Relaxed structures from a DFT study of Sb on Si's site at the 30° Shockley partial in Si (Fd-3m)

They can include metastable forms and reference structures, such as a clean host or a free molecule. Learned potentials proposed many of the starting structures, and made any amorphous part.

The defect in the perfect supercell (SbSi575), relaxed in r2SCAN:
576
Lattice="20.0042 -18.8602 0 20.0042 18.8602 0 0 0 15.3993" pbc="T T T"
Si 20.004 -16.501 0
Si 22.227 -15.717 0.001
Si 15.558 -13.355 0
Si 22.224 -13.36 0.001
Si 17.781 -12.572 0
Si 24.447 -12.576 0.002
Si 11.113 -10.213 -0.001
Si 17.78 -10.214 0
Si 24.443 -10.219 0.002
Si 13.336 -9.429 -0.001
Si 20.003 -9.43 0.001
Si 26.666 -9.435 0.005
Si 13.336 -7.072 0
Si 20 -7.073 0.001
Si 26.641 -7.077 0.011
Si 8.891 -6.286 -0.001
Si 15.558 -6.287 0
Si 22.222 -6.286 0.002
Si 28.854 -6.278 0.036
Si 8.891 -3.929 0
Si 15.558 -3.93 0.001
Si 22.223 -3.929 0.001
Si 35.568 -3.921 0.009
Si 4.447 -3.143 -0.001
Si 11.114 -3.144 0
Si 17.781 -3.145 0.001
Si 24.445 -3.141 0.001
Si 31.096 -3.107 0.033
Si 4.446 -0.786 0
Si 11.114 -0.787 0.001
Si 17.782 -0.788 0.001
Si 24.447 -0.784 0
Si 31.11 -0.753 0.009
Si 37.788 -0.782 0.001
Si 0.003 0.001 0
Si 6.668 -0.002 0.001
Si 13.336 -0.003 0.001
Si 20.004 -0.001 0
Si 26.668 0.004 0
Si 33.341 0.009 0.003
Si 6.667 2.356 0.001
Si 13.337 2.354 0.001
Si 20.005 2.356 0
Si 26.671 2.361 -0.001
Si 33.34 2.367 0
Si 8.891 3.139 0.002
Si 15.56 3.137 0.001
Si 22.227 3.143 0
Si 28.892 3.149 -0.001
Si 35.564 3.148 0
Si 8.888 5.496 0.003
Si 15.564 5.494 0.002
Si 22.228 5.5 -0.001
Si 28.894 5.506 -0.002
Si 11.113 6.277 0.003
Si 17.785 6.281 0.001
Si 24.45 6.288 -0.001
Si 31.117 6.29 -0.001
Si 11.108 8.636 0.011
Si 17.789 8.638 0.003
Si 24.451 8.645 -0.001
Si 13.347 9.378 0.017
Si 20.01 9.428 0
Si 26.673 9.432 -0.001
Si 20.011 11.785 0
Si 26.674 11.789 -0.001
Si 15.61 12.581 0.015
Si 22.229 14.931 -0.001
Si 17.789 15.72 0
Si 13.434 11.717 0.164
Si 18.893 -15.715 1.925
Si 18.892 -13.358 1.925
Si 25.559 -13.361 1.927
Si 14.447 -12.571 1.924
Si 21.114 -12.574 1.926
Si 14.447 -10.214 1.925
Si 21.112 -10.217 1.926
Si 27.777 -10.221 1.929
Si 10.002 -9.429 1.924
Si 16.669 -9.429 1.925
Si 23.334 -9.431 1.928
Si 10.003 -7.072 1.924
Si 16.669 -7.072 1.925
Si 23.325 -7.074 1.93
Si 30.001 -7.082 1.933
Si 12.225 -6.287 1.924
Si 18.89 -6.287 1.926
Si 25.542 -6.285 1.936
Si 5.558 -3.929 1.924
Si 12.225 -3.929 1.925
Si 18.892 -3.93 1.926
Si 25.555 -3.927 1.926
Si 32.236 -3.92 1.932
Si 7.78 -3.144 1.925
Si 14.447 -3.145 1.925
Si 21.113 -3.143 1.926
Si 27.777 -3.139 1.93
Si 34.457 -3.135 1.931
Si 1.114 -0.785 1.925
Si 7.78 -0.787 1.925
Si 14.448 -0.788 1.926
Si 21.114 -0.786 1.925
Si 27.779 -0.78 1.925
Si 34.453 -0.778 1.926
Si 3.336 0 1.925
Si 10.002 -0.003 1.926
Si 16.671 -0.003 1.925
Si 23.336 0.001 1.925
Si 29.997 0.017 1.935
Si 36.677 0.004 1.925
Si 3.334 2.357 1.925
Si 10.002 2.354 1.927
Si 16.672 2.354 1.926
Si 23.338 2.358 1.924
Si 30.002 2.372 1.927
Si 36.675 2.361 1.925
Si 5.556 3.142 1.926
Si 12.225 3.137 1.926
Si 18.894 3.141 1.925
Si 25.559 3.146 1.924
Si 32.228 3.149 1.925
Si 12.226 5.494 1.929
Si 18.896 5.498 1.926
Si 25.561 5.503 1.924
Si 32.228 5.506 1.924
Si 7.777 6.282 1.928
Si 14.453 6.265 1.933
Si 21.117 6.286 1.924
Si 27.783 6.29 1.924
Si 14.461 8.619 1.944
Si 21.119 8.643 1.925
Si 27.784 8.647 1.923
Si 9.996 9.422 1.934
Si 16.678 9.424 1.927
Si 23.341 9.43 1.924
Si 16.697 11.782 1.943
Si 23.341 11.787 1.924
Si 18.913 12.575 1.93
Si 25.563 12.574 1.924
Si 18.898 14.932 1.926
Si 21.12 15.718 1.924
Si 32.218 -6.279 1.97
Si 20.004 -16.501 3.85
Si 15.558 -13.357 3.849
Si 17.78 -12.572 3.85
Si 11.113 -10.213 3.849
Si 13.335 -9.429 3.849
Si 13.335 -7.071 3.85
Si 8.892 -6.286 3.849
Si 15.557 -6.287 3.85
Si 8.891 -3.929 3.85
Si 4.447 -3.143 3.849
Si 11.114 -3.145 3.85
Si 4.447 -0.786 3.85
Si 17.782 -0.789 3.85
Si 31.117 -0.779 3.85
Si 37.788 -0.784 3.849
Si 0.002 0.001 3.849
Si 20.004 -0.002 3.85
Si 20.005 2.355 3.85
Si 26.67 2.361 3.849
Si 33.34 2.363 3.849
Si 22.227 3.143 3.849
Si 35.563 3.146 3.849
Si 22.229 5.5 3.849
Si 28.893 5.508 3.85
Si 24.45 6.288 3.849
Si 31.116 6.29 3.849
Si 24.452 8.645 3.849
Si 26.673 9.432 3.848
Si 26.675 11.789 3.848
Si 22.23 14.932 3.849
Si 17.786 15.719 3.85
Si 22.227 -15.717 3.85
Si 22.225 -13.36 3.85
Si 24.448 -12.575 3.851
Si 17.779 -10.215 3.85
Si 24.446 -10.217 3.852
Si 20.002 -9.43 3.851
Si 26.668 -9.432 3.853
Si 19.998 -7.073 3.852
Si 26.666 -7.075 3.852
Si 22.219 -6.286 3.854
Si 28.888 -6.285 3.854
Si 15.558 -3.93 3.85
Si 22.224 -3.929 3.851
Si 28.893 -3.928 3.85
Si 35.568 -3.928 3.853
Si 17.781 -3.145 3.85
Si 24.446 -3.141 3.851
Si 31.114 -3.137 3.853
Si 11.114 -0.788 3.851
Si 24.447 -0.784 3.85
Si 6.669 -0.001 3.85
Si 13.336 -0.003 3.851
Si 26.668 0.003 3.85
Si 33.339 0.005 3.85
Si 6.668 2.356 3.851
Si 13.337 2.354 3.852
Si 8.891 3.14 3.851
Si 15.562 3.133 3.853
Si 28.891 3.152 3.852
Si 8.89 5.498 3.852
Si 15.566 5.488 3.857
Si 11.113 6.281 3.853
Si 17.785 6.282 3.851
Si 11.114 8.638 3.855
Si 17.788 8.639 3.853
Si 13.337 9.423 3.854
Si 20.009 9.428 3.85
Si 13.344 11.781 3.87
Si 20.017 11.785 3.854
Si 15.565 12.575 3.853
Si 22.235 12.574 3.851
Si 18.893 -15.716 5.774
Si 18.892 -13.358 5.774
Si 25.56 -13.361 5.776
Si 14.447 -12.572 5.774
Si 21.114 -12.573 5.775
Si 14.446 -10.214 5.774
Si 21.113 -10.216 5.775
Si 27.781 -10.219 5.776
Si 10.002 -9.428 5.774
Si 16.668 -9.43 5.775
Si 23.335 -9.43 5.776
Si 10.002 -7.071 5.774
Si 16.666 -7.072 5.775
Si 23.334 -7.073 5.775
Si 30.004 -7.075 5.776
Si 12.224 -6.287 5.775
Si 18.887 -6.287 5.775
Si 25.556 -6.286 5.775
Si 32.224 -6.283 5.775
Si 5.558 -3.929 5.774
Si 12.225 -3.93 5.775
Si 18.891 -3.93 5.775
Si 25.558 -3.928 5.775
Si 32.23 -3.926 5.774
Si 7.781 -3.144 5.774
Si 14.447 -3.145 5.775
Si 21.113 -3.143 5.775
Si 27.779 -3.14 5.774
Si 34.452 -3.139 5.774
Si 1.113 -0.785 5.774
Si 7.78 -0.787 5.775
Si 14.448 -0.788 5.776
Si 21.114 -0.786 5.775
Si 27.781 -0.783 5.774
Si 34.453 -0.782 5.773
Si 3.335 0 5.774
Si 10.003 -0.002 5.775
Si 16.671 -0.006 5.776
Si 23.335 0.002 5.774
Si 30.003 0.005 5.773
Si 36.676 0.003 5.773
Si 16.674 2.349 5.776
Si 3.334 2.357 5.775
Si 10.002 2.355 5.776
Si 23.337 2.359 5.774
Si 30.005 2.363 5.773
Si 36.674 2.36 5.774
Si 5.557 3.142 5.775
Si 12.225 3.139 5.776
Si 18.895 3.14 5.775
Si 25.559 3.146 5.774
Si 32.227 3.148 5.773
Si 12.226 5.496 5.776
Si 18.897 5.497 5.775
Si 25.561 5.503 5.774
Si 32.228 5.505 5.773
Si 7.778 6.284 5.776
Si 14.45 6.279 5.776
Si 21.119 6.285 5.774
Si 27.782 6.292 5.773
Si 14.452 8.637 5.776
Si 21.12 8.642 5.774
Si 27.783 8.648 5.774
Si 9.999 9.428 5.776
Si 16.673 9.427 5.775
Si 23.342 9.43 5.773
Si 16.678 11.785 5.774
Si 23.347 11.787 5.774
Si 18.9 12.574 5.774
Si 25.567 12.574 5.774
Si 18.897 14.932 5.774
Si 21.119 15.718 5.774
Si 20.004 -16.501 7.699
Si 22.227 -15.717 7.7
Si 15.558 -13.357 7.699
Si 22.225 -13.359 7.7
Si 17.78 -12.572 7.699
Si 24.448 -12.574 7.7
Si 11.113 -10.213 7.699
Si 17.779 -10.215 7.699
Si 24.446 -10.217 7.7
Si 13.335 -9.428 7.699
Si 20.002 -9.43 7.7
Si 26.668 -9.431 7.699
Si 13.335 -7.071 7.7
Si 19.998 -7.073 7.699
Si 26.666 -7.074 7.7
Si 8.892 -6.286 7.7
Si 15.557 -6.287 7.7
Si 22.219 -6.286 7.697
Si 28.888 -6.284 7.697
Si 8.891 -3.929 7.7
Si 15.558 -3.93 7.7
Si 22.224 -3.929 7.7
Si 28.893 -3.927 7.699
Si 35.568 -3.927 7.695
Si 4.447 -3.143 7.699
Si 11.114 -3.144 7.7
Si 17.781 -3.145 7.701
Si 24.446 -3.141 7.698
Si 31.113 -3.137 7.695
Si 4.447 -0.786 7.699
Si 11.114 -0.787 7.7
Si 17.782 -0.789 7.701
Si 24.447 -0.784 7.699
Si 31.116 -0.778 7.696
Si 37.788 -0.783 7.698
Si 0.002 0.002 7.698
Si 6.669 -0.001 7.7
Si 13.336 -0.003 7.7
Si 20.003 -0.001 7.7
Si 26.668 0.003 7.697
Si 33.339 0.005 7.696
Si 6.668 2.356 7.7
Si 13.337 2.354 7.7
Si 20.005 2.356 7.7
Si 26.671 2.361 7.698
Si 33.34 2.363 7.697
Si 8.891 3.141 7.7
Si 15.562 3.134 7.699
Si 22.227 3.143 7.7
Si 35.563 3.146 7.698
Si 28.891 3.151 7.695
Si 8.89 5.498 7.7
Si 15.566 5.489 7.695
Si 22.229 5.5 7.699
Si 28.893 5.508 7.697
Si 11.113 6.281 7.7
Si 17.785 6.282 7.699
Si 24.45 6.288 7.699
Si 31.116 6.29 7.698
Si 11.114 8.638 7.697
Si 17.788 8.639 7.696
Si 24.451 8.645 7.699
Si 13.336 9.423 7.697
Si 20.01 9.428 7.698
Si 26.673 9.432 7.699
Si 13.344 11.781 7.68
Si 20.017 11.786 7.693
Si 26.674 11.789 7.7
Si 15.565 12.576 7.695
Si 22.235 12.574 7.696
Si 22.23 14.932 7.698
Si 17.785 15.72 7.697
Si 18.893 -15.715 9.623
Si 18.892 -13.358 9.624
Si 25.559 -13.361 9.625
Si 14.447 -12.57 9.623
Si 21.114 -12.574 9.624
Si 14.447 -10.214 9.624
Si 21.112 -10.217 9.624
Si 27.778 -10.22 9.623
Si 10.002 -9.428 9.624
Si 16.669 -9.429 9.624
Si 23.334 -9.431 9.624
Si 10.003 -7.071 9.624
Si 16.668 -7.072 9.625
Si 23.325 -7.074 9.622
Si 30.001 -7.082 9.617
Si 12.225 -6.286 9.625
Si 18.89 -6.287 9.625
Si 25.542 -6.285 9.615
Si 32.218 -6.278 9.579
Si 5.558 -3.929 9.624
Si 12.225 -3.929 9.625
Si 18.892 -3.93 9.625
Si 25.554 -3.927 9.624
Si 32.235 -3.919 9.616
Si 7.78 -3.144 9.624
Si 14.447 -3.145 9.625
Si 21.113 -3.143 9.624
Si 27.776 -3.138 9.619
Si 34.456 -3.134 9.616
Si 1.113 -0.785 9.623
Si 7.78 -0.787 9.624
Si 14.448 -0.787 9.626
Si 21.114 -0.786 9.625
Si 27.779 -0.779 9.622
Si 34.453 -0.777 9.62
Si 3.336 0 9.624
Si 10.002 -0.003 9.625
Si 16.671 -0.003 9.626
Si 23.336 0.001 9.624
Si 29.997 0.018 9.613
Si 36.677 0.004 9.622
Si 3.334 2.357 9.624
Si 10.002 2.354 9.625
Si 16.672 2.354 9.625
Si 23.338 2.358 9.624
Si 30.003 2.372 9.619
Si 36.675 2.361 9.623
Si 5.556 3.142 9.625
Si 12.225 3.138 9.626
Si 18.894 3.141 9.625
Si 25.559 3.146 9.623
Si 32.228 3.15 9.621
Si 12.226 5.495 9.623
Si 18.896 5.498 9.624
Si 25.561 5.503 9.623
Si 32.228 5.506 9.623
Si 7.777 6.283 9.625
Si 14.453 6.266 9.619
Si 21.117 6.286 9.624
Si 27.783 6.29 9.623
Si 14.461 8.619 9.607
Si 21.119 8.643 9.623
Si 27.784 8.647 9.623
Si 9.996 9.423 9.618
Si 16.678 9.424 9.622
Si 23.341 9.43 9.623
Si 16.697 11.782 9.605
Si 23.341 11.788 9.623
Si 18.913 12.575 9.617
Si 25.563 12.574 9.624
Si 18.898 14.933 9.62
Si 21.12 15.719 9.623
Si 13.434 11.719 11.385
Si 20.004 -16.501 11.548
Si 22.227 -15.717 11.549
Si 15.558 -13.355 11.548
Si 22.224 -13.36 11.549
Si 17.781 -12.572 11.549
Si 24.447 -12.576 11.549
Si 11.113 -10.213 11.549
Si 17.78 -10.215 11.549
Si 24.443 -10.219 11.549
Si 13.336 -9.429 11.549
Si 20.003 -9.43 11.55
Si 26.666 -9.435 11.547
Si 13.335 -7.072 11.549
Si 26.641 -7.077 11.54
Si 8.891 -6.286 11.549
Si 15.558 -6.287 11.55
Si 22.221 -6.286 11.55
Si 28.855 -6.278 11.515
Si 8.891 -3.929 11.549
Si 22.223 -3.929 11.55
Si 35.568 -3.921 11.538
Si 4.447 -3.143 11.549
Si 11.114 -3.144 11.55
Si 24.444 -3.141 11.548
Si 31.096 -3.106 11.514
Si 4.446 -0.786 11.549
Si 24.447 -0.784 11.549
Si 31.11 -0.753 11.537
Si 37.788 -0.781 11.546
Si 0.003 0.001 11.548
Si 6.669 -0.001 11.549
Si 20.004 -0.001 11.55
Si 26.668 0.005 11.547
Si 33.342 0.01 11.544
Si 6.667 2.356 11.55
Si 20.005 2.356 11.549
Si 26.67 2.362 11.548
Si 33.34 2.367 11.547
Si 22.227 3.143 11.549
Si 28.892 3.15 11.547
Si 35.564 3.148 11.547
Si 8.888 5.496 11.55
Si 15.564 5.494 11.549
Si 22.228 5.5 11.549
Si 28.894 5.506 11.548
Si 17.785 6.281 11.549
Si 24.45 6.288 11.548
Si 31.117 6.29 11.548
Si 11.108 8.636 11.541
Si 17.789 8.639 11.547
Si 24.451 8.645 11.548
Si 13.347 9.379 11.535
Si 20.01 9.429 11.548
Si 26.673 9.432 11.548
Si 20.011 11.786 11.547
Si 26.674 11.789 11.549
Si 15.61 12.581 11.534
Si 22.232 12.574 11.548
Si 22.229 14.931 11.548
Si 17.789 15.721 11.547
Si 20 -7.073 11.55
Si 15.558 -3.93 11.55
Si 28.883 -3.919 11.55
Si 17.781 -3.145 11.55
Si 11.114 -0.787 11.55
Si 17.782 -0.788 11.55
Si 13.336 -0.003 11.55
Si 13.337 2.355 11.55
Si 8.89 3.139 11.55
Si 15.56 3.137 11.551
Si 11.113 6.278 11.55
Si 18.897 -15.711 13.474
Si 18.894 -13.355 13.474
Si 25.551 -13.369 13.475
Si 14.447 -12.571 13.473
Si 21.116 -12.572 13.475
Si 14.447 -10.214 13.474
Si 21.114 -10.215 13.475
Si 27.759 -10.239 13.476
Si 10.002 -9.428 13.473
Si 16.669 -9.429 13.474
Si 23.336 -9.43 13.475
Si 10.002 -7.071 13.474
Si 16.669 -7.072 13.475
Si 23.331 -7.073 13.475
Si 29.812 -7.141 13.476
Si 12.225 -6.287 13.474
Si 18.89 -6.287 13.475
Si 25.551 -6.284 13.475
Sb 32.228 -6.286 13.475
Si 5.558 -3.929 13.474
Si 12.225 -3.929 13.475
Si 18.892 -3.93 13.475
Si 25.552 -3.927 13.474
Si 32.228 -3.724 13.473
Si 7.78 -3.144 13.474
Si 14.447 -3.145 13.475
Si 21.113 -3.143 13.475
Si 27.772 -3.134 13.474
Si 34.492 -3.108 13.473
Si 1.111 -0.786 13.473
Si 7.78 -0.786 13.475
Si 14.448 -0.788 13.475
Si 21.114 -0.786 13.475
Si 27.779 -0.777 13.473
Si 34.463 -0.754 13.473
Si 3.334 -0.002 13.474
Si 10.002 -0.002 13.475
Si 16.671 -0.004 13.475
Si 23.336 0.001 13.474
Si 30 0.011 13.473
Si 36.688 0.015 13.473
Si 3.331 2.354 13.475
Si 10.002 2.355 13.475
Si 16.672 2.353 13.475
Si 23.337 2.358 13.474
Si 30.003 2.367 13.473
Si 36.679 2.37 13.473
Si 5.553 3.136 13.475
Si 12.225 3.139 13.476
Si 18.894 3.141 13.475
Si 25.559 3.146 13.473
Si 32.228 3.148 13.473
Si 12.226 5.497 13.476
Si 18.896 5.498 13.475
Si 25.561 5.503 13.473
Si 32.228 5.505 13.473
Si 7.769 6.268 13.476
Si 14.45 6.276 13.476
Si 21.117 6.286 13.474
Si 27.782 6.29 13.473
Si 14.461 8.635 13.475
Si 21.119 8.643 13.473
Si 27.784 8.647 13.473
Si 9.983 9.38 13.476
Si 16.681 9.422 13.474
Si 23.341 9.43 13.473
Si 16.683 11.778 13.474
Si 23.342 11.788 13.473
Si 18.902 12.574 13.473
Si 25.564 12.574 13.473
Si 18.895 14.931 13.473
Si 21.118 15.717 13.473
Si 28.883 -3.92 15.397
Si 22.232 12.574 15.398
